Relaxed point defects in SSr2As2Mg2 (R-3m)

Each is one defect in a periodic cell, named by the atoms that it adds and removes. Nearby atoms may have rearranged, and its site needn't be the most stable one. Unless it was free, the lattice is the bulk crystal's, which may come from another functional.

One S vacancy (As18Mg18S8Sr18), relaxed in r2SCAN+rVV10:
62
Lattice="-2.1813 -6.2968 10.8259 -2.1813 1.2594 -21.6519 15.2689 6.2968 -10.8259" pbc="T T T"
Mg 8.729 5.04 -26.118
As 6.544 3.778 -25.304
As 10.906 3.78 -25.298
Sr 8.707 2.529 -23.358
Sr 4.364 2.517 -23.35
Sr 6.544 3.778 -19.953
Sr 10.907 3.801 -19.945
As 4.362 2.519 -18.003
As 8.723 2.52 -18.006
Mg 2.182 1.264 -17.185
Mg 6.544 1.264 -17.186
Mg 10.906 1.26 -17.204
Mg 13.092 5.037 -17.183
Mg -2.184 -1.256 -15.295
Mg 2.18 -1.259 -15.29
Mg 4.366 2.521 -15.292
Mg 8.727 2.517 -15.292
As 0 -2.52 -14.474
As 2.182 1.26 -14.474
As 6.544 1.259 -14.475
As 10.907 1.259 -14.478
As 13.086 5.037 -14.472
Sr -2.162 -3.766 -12.533
Sr -0.002 0.001 -12.525
Sr 4.365 0 -12.524
Sr 8.726 0 -12.525
Sr 10.907 3.777 -12.525
S -2.178 -1.253 -10.826
S 2.181 -1.259 -10.828
S 6.541 -1.253 -10.825
S 4.365 2.513 -10.827
S 8.725 2.519 -10.824
Sr -0.001 -2.518 -9.127
Sr 2.18 1.259 -9.127
Sr 6.542 1.259 -9.128
Sr 10.908 1.258 -9.127
Sr 13.068 5.026 -9.119
As -2.18 -3.777 -7.18
As -0.001 0 -7.174
As 4.362 0 -7.177
As 8.724 -0.001 -7.178
As 10.907 3.78 -7.178
Mg 2.179 -1.258 -6.359
Mg 6.54 -1.262 -6.36
Mg 8.726 2.518 -6.362
Mg 13.09 2.515 -6.357
Mg -2.186 -3.778 -4.469
Mg 4.363 -0.004 -4.466
Mg 8.724 -0.005 -4.467
Mg 0 0 -4.448
As 2.183 -1.26 -3.646
As 6.544 -1.26 -3.649
Sr 0 -2.542 -1.707
Sr 4.362 -2.518 -1.699
S -2.185 -3.784 0
S 4.369 0.001 -0.001
S 8.719 -0.001 0.001
Sr 2.199 -1.27 1.706
Sr 6.543 -1.257 1.698
As 0 -2.52 3.646
As 4.362 -2.519 3.652
Mg 2.177 -3.781 4.467
